Relaxed structures from a DFT study of the intrinsic stacking fault on (111) in a random zinc-blende InP0.75As0.25 alloy

They can include metastable forms and reference structures, such as a clean host or a free molecule. Learned potentials proposed many of the starting structures, and made any amorphous part.

The alloy (18 As, 72 In and 54 P atoms), relaxed in r2SCAN:
144
Lattice="12.6359 -7.2953 0 0 14.5906 0 2.106 1.2159 20.652" pbc="T T T"
In 12.574 -2.481 0.396
In 4.283 -2.393 0.44
In 8.428 -2.426 0.37
In 6.303 1.233 0.437
In 4.274 4.888 0.443
In 8.407 4.878 0.439
In 12.58 4.873 0.437
In 6.351 8.526 0.429
In 10.525 8.495 0.379
In 2.112 1.149 0.454
In 10.466 1.25 0.468
In 2.16 8.496 0.459
As 8.4 -2.414 3.004
As 12.639 -2.428 3.017
P 2.134 1.196 3.015
P 6.305 1.233 3.005
P 10.514 1.245 3.033
P 8.41 4.845 3.007
P 12.636 4.838 3
P 4.247 4.864 3.006
P 2.118 8.539 3.013
P 6.307 8.502 2.994
As 10.532 8.479 3.011
P 4.216 12.172 2.999
In 2.169 6.116 3.821
In 4.223 9.745 3.83
In 2.1 13.358 3.822
In 12.691 -4.899 3.912
In 6.262 -1.17 3.898
In 10.52 -1.161 3.924
In 4.218 2.439 3.868
In 8.401 2.428 3.879
In 12.636 2.426 3.872
In 10.53 5.997 3.877
In 6.332 6.086 3.862
In 8.376 9.705 3.903
P 4.235 2.431 6.445
P 6.351 6.077 6.43
P 10.524 6.054 6.442
P 12.64 -4.866 6.475
P 6.337 -1.188 6.469
P 10.501 -1.211 6.49
P 8.414 2.415 6.451
P 12.593 2.425 6.454
As 2.102 6.075 6.452
As 4.232 9.733 6.471
P 8.428 9.728 6.466
As 2.095 13.389 6.458
In 10.533 8.49 7.25
In 8.41 -2.437 7.327
In 12.581 -2.45 7.327
In 6.322 1.223 7.339
In 10.506 1.211 7.334
In 2.122 1.279 7.343
In 4.275 4.849 7.286
In 8.427 4.842 7.263
In 12.592 4.834 7.337
In 6.376 8.471 7.346
In 2.05 8.544 7.353
In 4.262 12.208 7.36
P 8.402 -2.427 9.906
P 12.612 -2.411 9.898
P 2.136 1.221 9.91
P 6.32 1.187 9.917
P 10.526 1.193 9.908
As 8.432 4.835 9.899
P 12.666 4.844 9.905
As 4.217 4.865 9.92
P 2.073 8.531 9.917
P 6.318 8.525 9.912
As 10.533 8.525 9.886
P 4.217 12.184 9.921
In 12.691 -4.828 10.731
In 4.199 9.741 10.685
In 6.318 -1.223 10.785
In 10.504 -1.233 10.76
In 4.236 2.387 10.802
In 8.423 2.361 10.791
In 12.606 2.432 10.764
In 2.055 6.108 10.755
In 6.338 6.13 10.816
In 10.59 6.052 10.761
In 8.385 9.758 10.79
In 2.108 13.388 10.752
P 10.503 -1.213 13.328
P 12.604 2.417 13.324
P 2.096 6.072 13.321
As 4.215 9.743 13.311
P 2.125 13.396 13.323
As 12.646 -4.851 13.358
P 6.327 -1.201 13.355
P 4.239 2.427 13.363
P 8.422 2.399 13.356
P 6.327 6.067 13.369
As 10.526 6.065 13.386
P 8.411 9.743 13.356
In 12.624 -0.015 14.138
In 2.045 10.97 14.137
In 10.489 -3.619 14.219
In 4.225 0.002 14.205
In 8.421 -0.005 14.223
In 6.343 3.633 14.2
In 10.512 3.581 14.239
In 2.161 3.669 14.217
In 4.204 7.258 14.151
In 8.378 7.333 14.242
In 6.35 10.98 14.224
In 12.687 7.273 14.26
P 10.51 -3.661 16.783
P 4.227 0.021 16.769
P 8.411 -0.005 16.793
As 12.588 -0.018 16.765
P 2.116 3.609 16.78
P 6.341 3.625 16.767
P 10.497 3.654 16.804
As 4.242 7.28 16.775
P 8.427 7.301 16.805
P 12.637 7.304 16.821
As 2.083 10.991 16.761
P 6.353 10.957 16.787
In 12.636 -2.503 17.623
In 6.323 1.214 17.639
In 4.227 4.79 17.612
In 8.404 4.874 17.645
In 2.094 8.517 17.625
In 10.526 8.511 17.636
In 4.266 12.194 17.6
In 8.438 -2.422 17.651
In 2.121 1.192 17.65
In 10.466 1.249 17.676
In 12.568 4.893 17.682
In 6.368 8.547 17.676
P 12.605 -2.466 20.181
P 8.441 -2.433 20.213
P 2.106 1.205 20.218
P 6.335 1.223 20.213
P 10.502 1.232 20.237
As 4.237 4.839 20.232
P 8.439 4.865 20.216
P 12.595 4.876 20.245
As 2.085 8.526 20.245
P 6.363 8.523 20.242
P 10.527 8.505 20.206
As 4.232 12.185 20.226

The alloy (18 As, 72 In and 54 P atoms), relaxed in r2SCAN:
144
Lattice="12.6359 -7.2953 0 0 14.5906 0 -2.106 1.2159 20.6519" pbc="T T T"
In 12.572 -2.485 0.398
In 4.28 -2.389 0.432
In 8.423 -2.428 0.371
In 6.301 1.234 0.442
In 4.274 4.887 0.441
In 8.406 4.878 0.438
In 12.576 4.874 0.446
In 6.351 8.525 0.436
In 10.522 8.492 0.373
In 2.11 1.148 0.453
In 10.462 1.253 0.47
In 2.155 8.496 0.451
P 4.216 -2.413 2.989
As 8.398 -2.416 3.004
P 2.135 1.192 3.012
P 6.307 1.235 3.012
P 10.513 1.253 3.036
P 8.416 4.846 3.006
As 0.006 4.861 3.02
P 4.252 4.861 3.003
P 2.115 8.541 3.003
P 6.316 8.5 3.003
As 10.533 8.473 3.005
P -0.005 12.137 3.011
In 2.175 6.119 3.808
In 4.221 9.748 3.805
In 2.101 13.357 3.826
In 6.259 -1.172 3.9
In 10.519 -1.156 3.91
In 0.052 2.385 3.91
In 4.213 2.436 3.869
In 8.401 2.437 3.89
In 10.525 6.001 3.896
In 6.338 6.077 3.864
In 0.003 9.723 3.88
In 8.391 9.705 3.911
P 4.224 2.423 6.446
As 2.111 6.08 6.437
P 6.359 6.06 6.432
As 4.226 9.739 6.439
P 8.45 -4.863 6.476
As 2.098 -1.203 6.463
P 6.328 -1.193 6.472
P 10.501 -1.204 6.471
P 0 2.413 6.473
P 8.41 2.428 6.464
P 10.514 6.065 6.465
P -0.036 9.723 6.463
In 8.413 -2.428 7.316
In 6.315 1.221 7.332
In 10.504 1.213 7.325
In -0.051 4.84 7.273
In 4.27 4.842 7.279
In 8.432 4.846 7.32
In 6.367 8.474 7.282
In 10.543 8.491 7.315
In -0.048 12.139 7.339
In 4.257 -2.397 7.37
In 2.115 1.274 7.361
In 2.067 8.544 7.351
P 10.556 -6.091 9.891
P 4.202 -2.418 9.936
P 8.406 -2.409 9.891
P 2.112 1.196 9.932
P 6.317 1.193 9.907
P 10.502 1.229 9.897
As 4.23 4.836 9.911
P 8.46 4.846 9.893
As -0.015 4.863 9.91
P 2.089 8.544 9.916
As 6.323 8.522 9.909
P -0.011 12.173 9.906
In 8.488 -4.828 10.725
In 8.402 2.431 10.748
In -0.028 9.743 10.705
In 6.306 -1.227 10.773
In 10.476 -1.184 10.766
In 0.012 2.385 10.793
In 4.219 2.362 10.803
In 6.388 6.047 10.773
In 2.116 6.134 10.787
In 10.529 6.087 10.762
In 4.168 9.76 10.791
In 2.095 13.365 10.769
P 2.11 -1.203 13.345
P 6.296 -1.211 13.337
P 10.517 -1.22 13.329
P 8.394 2.418 13.312
P 2.112 6.067 13.347
P 10.547 6.1 13.329
As -0.004 9.744 13.325
As 8.438 -4.849 13.353
P 0.022 2.427 13.356
P 4.211 2.399 13.364
As 6.317 6.063 13.395
P 4.197 9.742 13.358
In 8.414 -0.008 14.145
In 10.463 3.676 14.144
In 6.279 -3.621 14.217
In 10.585 -3.625 14.22
In 0.013 0.004 14.203
In 4.205 -0.009 14.22
In 2.127 3.636 14.19
In 6.305 3.578 14.242
In -0.005 7.256 14.152
In 4.161 7.329 14.235
In 2.137 10.982 14.224
In 8.476 7.277 14.262
P 10.543 -3.686 16.782
P 0.019 0.022 16.767
P 4.202 -0.006 16.792
As 8.379 -0.017 16.771
P 2.132 3.627 16.759
P 6.291 3.653 16.807
As 10.509 3.694 16.766
As 0.035 7.279 16.777
P 4.217 7.299 16.799
P 8.429 7.305 16.823
P 6.302 10.929 16.782
P 2.144 10.958 16.787
In 8.427 -2.503 17.623
In 2.115 1.217 17.635
In 10.522 1.22 17.628
In 0.019 4.79 17.613
In 4.194 4.873 17.642
In 6.314 8.51 17.632
In 0.056 12.197 17.599
In 4.229 -2.423 17.651
In 6.255 1.248 17.679
In 8.359 4.894 17.685
In 2.16 8.548 17.676
In 10.549 8.487 17.65
P 8.388 -2.467 20.181
P 4.225 -2.435 20.213
P 2.122 1.228 20.209
P 6.286 1.232 20.241
As 10.503 1.227 20.247
As 0.023 4.838 20.232
P 4.226 4.865 20.214
P 8.381 4.878 20.247
P 2.15 8.524 20.243
P 6.31 8.504 20.203
P 10.528 8.499 20.218
As 0.014 12.188 20.226

The alloy (18 As, 72 In and 54 P atoms), relaxed in r2SCAN:
144
Lattice="12.6359 -7.2953 0 0 14.5906 0 0 -2.4318 20.6521" pbc="T T T"
In 10.522 -6.098 0.375
In 12.576 -2.483 0.4
In 4.28 -2.396 0.43
In 8.427 -2.432 0.372
In 6.301 1.23 0.44
In 4.273 4.89 0.437
In 8.406 4.878 0.442
In 12.576 4.872 0.438
In 6.352 8.525 0.433
In 2.109 1.145 0.456
In 10.465 1.246 0.464
In 2.159 8.491 0.462
As 10.526 -6.111 3.007
P 4.215 -2.421 2.986
As 8.403 -2.422 3.007
P 2.13 1.196 3.017
P 6.305 1.233 3.008
P 10.518 1.245 3.028
P 12.632 4.843 3.001
As 0.008 4.87 3.023
P 4.246 4.873 2.999
P 8.412 4.855 3.012
P 2.12 8.535 3.016
P 6.312 8.502 2.999
In 2.104 -1.238 3.817
In 2.172 6.115 3.841
In 4.226 9.746 3.821
In 8.379 -4.89 3.923
In 6.26 -1.179 3.888
In 10.52 -1.16 3.923
In 0.042 2.396 3.908
In 8.409 2.434 3.867
In 4.214 2.451 3.853
In 10.531 6.006 3.891
In 6.326 6.086 3.87
In 0.004 9.724 3.867
P 4.228 2.449 6.426
P 8.427 2.424 6.434
P 12.602 2.432 6.447
P 6.34 6.077 6.441
P 8.43 -4.872 6.49
P 12.62 -4.869 6.47
As 2.103 -1.211 6.452
P 6.331 -1.205 6.457
P 10.499 -1.209 6.488
As 2.107 6.074 6.479
P 10.526 6.069 6.46
As 4.237 9.735 6.46
In 10.532 -6.096 7.315
In 12.574 -2.457 7.328
In 8.409 -2.437 7.326
In 6.32 1.221 7.262
In 10.517 1.216 7.321
In 2.116 1.281 7.292
In 4.277 4.846 7.336
In 8.425 4.849 7.257
In 12.596 4.837 7.338
In 4.263 -2.394 7.376
In 6.363 8.47 7.359
In 2.06 8.559 7.352
P 10.517 -6.062 9.891
P 4.224 -2.458 9.943
P 8.42 -2.46 9.903
P 12.603 -2.426 9.899
As 2.106 1.229 9.924
As 6.326 1.191 9.899
P 10.564 1.203 9.894
P 4.217 4.883 9.905
As 8.424 4.879 9.891
P 2.093 8.538 9.916
P 6.306 8.507 9.928
P 0.018 12.147 9.907
In 10.505 -1.217 10.743
In 2.088 6.09 10.67
In 10.585 6.113 10.73
In 8.41 -4.883 10.762
In 12.583 -4.835 10.772
In 2.121 -1.261 10.784
In 6.328 -1.282 10.8
In 8.487 2.404 10.758
In 12.63 2.441 10.776
In 4.233 2.489 10.814
In 6.279 6.104 10.806
In 4.207 9.712 10.775
P 8.401 -4.862 13.33
P 12.623 -4.87 13.334
P 10.499 -1.23 13.309
As 2.107 6.093 13.3
P 0.017 9.746 13.339
P 4.219 9.738 13.349
P 2.129 -1.22 13.351
P 6.32 -1.246 13.362
P 4.221 2.42 13.367
As 8.421 2.416 13.385
P 6.304 6.091 13.368
As 10.541 6.092 13.357
In 10.517 -3.656 14.141
In 12.574 0.021 14.137
In 6.314 -3.655 14.217
In 8.413 -0.067 14.24
In 0.055 0.019 14.219
In 4.234 -0.015 14.193
In 2.099 3.613 14.151
In 6.273 3.68 14.245
In 4.239 7.331 14.223
In 8.385 7.324 14.221
In 2.121 10.947 14.202
In 10.578 3.626 14.264
P 6.306 -3.651 16.79
As 10.484 -3.661 16.768
P 0.012 -0.036 16.781
P 4.236 -0.019 16.762
P 8.395 0.008 16.805
As 12.614 0.048 16.761
As 2.139 3.636 16.776
P 6.323 3.654 16.807
P 10.532 3.66 16.824
P 4.247 7.313 16.786
P 8.407 7.285 16.785
P 2.123 10.968 16.768
In 10.533 -6.147 17.623
In 4.219 -2.43 17.638
In 12.627 -2.424 17.626
In 2.123 1.145 17.611
In 6.3 1.226 17.646
In 8.42 4.866 17.636
In 2.159 8.549 17.599
In 6.334 8.523 17.649
In 8.36 -2.398 17.678
In 10.463 1.247 17.684
In 4.264 4.904 17.675
In 0.017 12.137 17.65
P 10.5 -6.115 20.182
P 4.227 -2.425 20.211
P 8.393 -2.421 20.239
As 12.615 -2.422 20.245
As 2.13 1.187 20.232
P 6.333 1.215 20.218
P 10.486 1.226 20.247
P 12.634 4.85 20.218
P 4.257 4.877 20.241
P 8.418 4.855 20.205
As 2.12 8.533 20.226
P 6.334 8.507 20.211

The alloy (18 As, 72 In and 54 P atoms), relaxed in r2SCAN:
144
Lattice="12.6359 -7.2953 0 0 14.5906 0 -2.106 1.2159 20.6521" pbc="T T T"
In 12.575 -2.487 0.411
In 4.284 -2.391 0.443
In 8.428 -2.424 0.373
In 2.107 1.143 0.45
In 6.306 1.232 0.434
In 4.274 4.886 0.434
In 8.405 4.878 0.442
In 12.581 4.871 0.439
In 6.354 8.525 0.429
In 10.521 8.49 0.373
In 10.469 1.249 0.465
In 2.16 8.494 0.458
P 4.217 -2.412 3.003
As 8.403 -2.404 3.007
P 2.122 1.191 3.009
P 6.309 1.238 3.004
P 10.519 1.251 3.031
As 0.005 4.86 3.033
P 4.245 4.859 2.995
P 8.406 4.853 3.012
P 2.118 8.536 3.012
P 6.313 8.504 2.994
As 10.518 8.476 3.006
P -0.006 12.135 3.003
In 4.208 2.431 3.847
In 2.176 6.114 3.819
In 4.226 9.744 3.81
In 2.095 13.356 3.822
In 6.264 -1.163 3.898
In 10.525 -1.152 3.922
In 0.038 2.38 3.908
In 8.409 2.436 3.873
In 10.527 6.001 3.882
In 6.319 6.085 3.858
In 0.006 9.723 3.874
In 8.378 9.718 3.904
P 4.223 2.416 6.412
P 8.425 2.428 6.438
As 2.112 6.068 6.445
P 6.333 6.071 6.419
P 10.52 6.061 6.443
P -0.031 9.726 6.45
As 4.236 9.733 6.44
P 8.433 -4.851 6.461
As 2.096 -1.206 6.453
P 6.337 -1.184 6.464
P 10.512 -1.201 6.48
P -0.015 2.408 6.465
In 6.317 3.643 7.238
In 8.425 7.293 7.243
In 6.363 -3.599 7.331
In 10.54 -3.637 7.296
In 4.255 0.023 7.339
In 8.424 0.02 7.331
In 2.111 3.575 7.281
In 10.509 3.65 7.31
In -0.038 7.313 7.328
In 4.267 7.268 7.348
In 2.064 10.913 7.341
In -0.061 14.598 7.347
P 6.31 -3.616 9.899
P 10.534 -3.633 9.872
P 4.213 -0.024 9.91
P 8.431 -0.012 9.908
As 2.093 3.63 9.914
As 6.316 3.629 9.875
P 10.542 3.64 9.883
P -0.006 7.303 9.895
P 4.204 7.331 9.913
As 8.432 7.306 9.874
P 2.114 10.948 9.904
P -0.003 14.575 9.92
In 8.423 -4.798 10.719
In 10.54 -1.222 10.744
In 0.011 9.732 10.699
In 6.317 -1.208 10.77
In -0.063 2.401 10.789
In 4.214 2.365 10.815
In 8.47 2.409 10.76
In 10.56 6.048 10.78
In 2.107 6.126 10.764
In 6.276 6.102 10.765
In 4.219 9.751 10.763
In 2.107 13.369 10.762
P 2.116 -1.198 13.344
P 6.298 -1.21 13.341
P 10.532 -1.233 13.317
P 8.408 2.415 13.327
P 2.112 6.066 13.336
P 10.551 6.089 13.348
As 0.005 9.741 13.327
P 4.207 9.743 13.343
As 8.427 -4.846 13.354
P 0.009 2.429 13.359
P 4.21 2.402 13.377
As 6.299 6.068 13.392
In 8.426 -0.017 14.137
In 6.275 -3.618 14.227
In 10.577 -3.628 14.227
In 0.015 0.004 14.203
In 4.21 -0.007 14.225
In 2.119 3.639 14.188
In 6.309 3.579 14.235
In 10.474 3.668 14.165
In -0.001 7.252 14.151
In 4.151 7.336 14.238
In 8.469 7.274 14.249
In 2.147 10.983 14.214
P 10.536 -3.686 16.787
P 0.019 0.024 16.768
P 4.201 -0.003 16.795
As 8.384 -0.019 16.765
P 2.126 3.628 16.758
P 6.29 3.656 16.801
As 10.512 3.693 16.784
As 0.034 7.278 16.776
P 4.21 7.303 16.8
P 8.423 7.304 16.813
P 6.298 10.932 16.79
P 2.147 10.96 16.78
In 8.424 -2.501 17.631
In 2.113 1.219 17.638
In 10.524 1.215 17.633
In 0.013 4.789 17.613
In 4.192 4.874 17.637
In 6.311 8.509 17.63
In 10.543 8.484 17.646
In 0.063 12.198 17.601
In 4.227 -2.419 17.657
In 6.26 1.25 17.671
In 8.356 4.896 17.686
In 2.156 8.552 17.675
P 8.393 -2.467 20.188
P 4.229 -2.432 20.218
P 2.124 1.224 20.212
P 6.293 1.232 20.233
As 0.022 4.834 20.233
P 4.229 4.863 20.21
P 8.381 4.877 20.248
P 2.152 8.524 20.241
P 6.312 8.5 20.2
P 10.526 8.495 20.214
As 0.023 12.185 20.229
As 10.511 1.222 20.252

The alloy (18 As, 72 In and 54 P atoms), relaxed in r2SCAN:
144
Lattice="12.6359 -7.2953 0 0 14.5906 0 0 -2.4318 20.652" pbc="T T T"
In 10.519 -6.097 0.373
In 12.575 -2.482 0.408
In 4.282 -2.391 0.441
In 8.428 -2.422 0.372
In 6.304 1.233 0.436
In 4.27 4.888 0.436
In 8.405 4.88 0.441
In 12.578 4.875 0.442
In 6.35 8.53 0.428
In 2.106 1.146 0.454
In 10.467 1.25 0.468
In 2.162 8.496 0.455
As 10.518 -6.118 3.005
P 4.219 -2.418 2.999
As 8.405 -2.408 3.006
P 2.123 1.188 3.014
P 6.311 1.234 3.004
P 10.521 1.246 3.033
P 8.408 4.85 3.01
P 12.63 4.84 3.005
As 0.01 4.859 3.031
P 4.244 4.857 2.998
P 2.124 8.533 3.009
P 6.313 8.504 2.995
In 2.099 -1.24 3.822
In 4.212 2.429 3.847
In 2.177 6.114 3.828
In 4.226 9.744 3.817
In 8.379 -4.876 3.905
In 6.265 -1.169 3.895
In 10.528 -1.157 3.922
In 0.035 2.381 3.907
In 8.409 2.434 3.872
In 10.525 6 3.887
In 6.322 6.083 3.852
In 0.011 9.721 3.863
P 4.228 2.416 6.412
P 8.423 2.431 6.436
P 12.612 2.432 6.436
P 6.336 6.073 6.412
P 10.513 6.063 6.448
As 4.234 9.739 6.449
P 8.43 -4.852 6.463
P 12.613 -4.883 6.462
As 2.102 -1.213 6.454
P 6.335 -1.19 6.46
P 10.513 -1.206 6.48
As 2.11 6.075 6.456
In 6.317 3.652 7.243
In 12.58 -7.289 7.33
In 6.367 -3.6 7.343
In 10.532 -3.64 7.311
In 4.258 0.021 7.34
In 8.422 0.018 7.314
In 12.589 0.03 7.328
In 2.11 3.572 7.27
In 10.519 3.643 7.296
In 4.279 7.271 7.344
In 8.417 7.297 7.256
In 2.058 10.909 7.359
P 6.316 -3.616 9.913
P 10.52 -3.636 9.892
P 0.002 -0.022 9.897
P 4.221 -0.029 9.911
P 8.427 -0.013 9.886
P 12.614 0.029 9.896
As 2.093 3.623 9.9
As 6.32 3.643 9.882
P 10.559 3.624 9.865
P 4.224 7.335 9.907
As 8.42 7.31 9.891
P 2.104 10.938 9.927
In 10.529 -1.212 10.741
In 8.482 2.406 10.729
In 10.562 6.033 10.727
In 2.104 6.137 10.689
In 12.572 -4.906 10.769
In 8.413 -4.803 10.776
In 2.109 -1.221 10.757
In 6.331 -1.205 10.776
In 4.219 2.365 10.805
In 6.273 6.103 10.818
In 0.004 9.737 10.771
In 4.223 9.752 10.769
P 8.402 -4.851 13.345
P 12.621 -4.885 13.335
P 2.13 -1.211 13.337
P 10.505 -1.23 13.313
As 2.11 6.1 13.32
P 0.016 9.747 13.341
P 4.225 9.75 13.349
P 6.318 -1.231 13.35
P 4.219 2.399 13.365
As 8.421 2.417 13.366
P 6.301 6.093 13.382
As 10.535 6.076 13.36
In 10.524 -3.656 14.146
In 12.574 0.025 14.148
In 2.1 3.605 14.137
In 6.316 -3.638 14.216
In 8.415 -0.063 14.233
In 0.051 0.007 14.22
In 4.231 -0.021 14.209
In 6.27 3.673 14.235
In 4.242 7.342 14.231
In 8.385 7.325 14.22
In 2.12 10.955 14.191
In 10.574 3.617 14.271
As 10.488 -3.663 16.772
P 6.306 -3.645 16.789
P 0.008 -0.043 16.782
P 4.234 -0.026 16.773
P 8.395 0.009 16.799
As 12.615 0.046 16.771
As 2.14 3.631 16.766
P 6.321 3.649 16.798
P 10.529 3.652 16.829
P 4.25 7.315 16.792
P 8.408 7.284 16.785
P 2.123 10.969 16.76
In 10.533 -6.148 17.627
In 4.217 -2.435 17.644
In 12.632 -2.428 17.63
In 2.119 1.143 17.61
In 6.3 1.224 17.644
In 8.416 4.864 17.632
In 6.336 8.528 17.65
In 2.161 8.554 17.6
In 0.016 12.131 17.649
In 8.363 -2.396 17.673
In 10.463 1.243 17.69
In 4.264 4.9 17.669
P 10.499 -6.111 20.185
P 4.227 -2.423 20.216
P 8.397 -2.413 20.234
As 12.616 -2.421 20.249
As 2.126 1.19 20.231
P 6.333 1.219 20.216
P 4.258 4.877 20.237
P 8.415 4.857 20.202
P 12.632 4.851 20.216
As 2.123 8.541 20.227
P 6.335 8.515 20.213
P 10.486 1.23 20.251

The alloy (18 As, 72 In and 54 P atoms), relaxed in r2SCAN:
144
Lattice="12.6359 -7.2953 0 0 14.5906 0 2.106 1.2159 20.6521" pbc="T T T"
In 12.573 -2.484 0.406
In 4.281 -2.393 0.445
In 8.427 -2.424 0.373
In 6.303 1.232 0.433
In 4.268 4.885 0.436
In 8.404 4.878 0.441
In 12.577 4.873 0.441
In 6.349 8.526 0.431
In 10.519 8.49 0.371
In 2.105 1.144 0.451
In 10.465 1.249 0.467
In 2.159 8.493 0.457
As 8.408 -2.404 3.007
As 12.645 -2.433 3.029
P 2.126 1.193 3.011
P 6.312 1.238 3.002
P 10.521 1.25 3.032
P 12.632 4.842 3.006
P 4.245 4.859 2.998
P 8.408 4.851 3.01
P 2.125 8.538 3.011
P 6.313 8.503 2.997
As 10.523 8.473 3.003
P 4.223 12.175 3.004
In 4.214 2.431 3.849
In 2.176 6.117 3.821
In 4.228 9.745 3.825
In 2.102 13.355 3.818
In 12.674 -4.911 3.906
In 6.268 -1.163 3.896
In 10.53 -1.152 3.924
In 8.41 2.436 3.872
In 12.645 2.426 3.867
In 10.525 6 3.886
In 6.323 6.083 3.857
In 8.382 9.715 3.897
P 4.231 2.417 6.415
P 8.422 2.428 6.437
P 12.603 2.425 6.441
As 2.105 6.073 6.446
P 6.337 6.068 6.418
P 10.509 6.057 6.447
As 2.103 13.382 6.447
P 12.614 -4.882 6.462
P 6.338 -1.182 6.461
P 10.512 -1.2 6.483
As 4.234 9.734 6.459
P 8.432 9.736 6.452
In 10.528 -3.636 7.298
In 4.258 0.023 7.342
In 8.424 0.022 7.33
In 12.593 0.022 7.342
In 2.113 3.576 7.268
In 6.322 3.645 7.253
In 10.511 3.639 7.306
In 4.271 7.256 7.347
In 8.417 7.298 7.256
In 12.576 7.299 7.318
In 2.049 10.912 7.344
In 6.376 10.996 7.329
P 10.513 -3.629 9.876
P 4.221 -0.023 9.915
P 8.431 -0.006 9.906
P 12.623 0.012 9.914
As 2.096 3.628 9.897
As 6.327 3.631 9.895
P 10.546 3.621 9.878
P 4.212 7.311 9.91
As 8.425 7.317 9.892
P 12.631 7.272 9.883
P 2.087 10.946 9.907
P 6.333 10.985 9.895
In 12.565 -4.901 10.728
In 10.563 6.034 10.735
In 4.225 9.756 10.68
In 2.103 13.379 10.745
In 6.329 -1.201 10.782
In 10.528 -1.22 10.757
In 4.212 2.371 10.815
In 8.482 2.403 10.784
In 12.632 2.432 10.758
In 2.101 6.119 10.754
In 6.283 6.099 10.807
In 8.42 9.794 10.782
P 10.51 -1.215 13.332
P 12.611 2.42 13.325
P 2.105 6.074 13.325
As 4.222 9.747 13.313
P 2.123 13.397 13.324
As 12.626 -4.862 13.36
P 6.33 -1.194 13.358
P 4.237 2.426 13.377
P 8.433 2.409 13.356
P 6.318 6.06 13.367
As 10.522 6.058 13.37
P 8.416 9.75 13.356
In 12.631 -0.013 14.136
In 2.051 10.972 14.14
In 10.486 -3.616 14.236
In 4.223 0 14.208
In 8.429 0.002 14.217
In 6.346 3.632 14.203
In 10.521 3.583 14.246
In 2.15 3.665 14.204
In 4.207 7.263 14.16
In 8.375 7.332 14.224
In 6.356 10.986 14.224
In 12.679 7.264 14.26
P 10.511 -3.657 16.796
P 4.229 0.021 16.772
P 8.415 0 16.789
As 12.594 -0.017 16.764
P 2.11 3.608 16.771
P 6.344 3.625 16.769
P 10.503 3.657 16.808
As 4.246 7.282 16.783
P 8.428 7.301 16.79
P 12.635 7.301 16.82
As 2.089 10.991 16.765
P 6.358 10.961 16.787
In 12.64 -2.499 17.628
In 2.119 1.191 17.645
In 6.325 1.214 17.641
In 4.223 4.787 17.605
In 8.406 4.877 17.643
In 2.097 8.518 17.629
In 10.523 8.509 17.631
In 4.27 12.195 17.605
In 8.439 -2.415 17.656
In 10.471 1.25 17.674
In 12.573 4.893 17.688
In 6.374 8.55 17.673
P 12.603 -2.467 20.186
P 8.439 -2.431 20.218
P 2.1 1.201 20.213
P 6.333 1.222 20.215
P 10.502 1.232 20.234
As 4.23 4.834 20.227
P 8.437 4.865 20.214
P 12.592 4.876 20.249
As 2.083 8.521 20.249
P 6.362 8.522 20.24
P 10.519 8.501 20.202
As 4.229 12.184 20.231
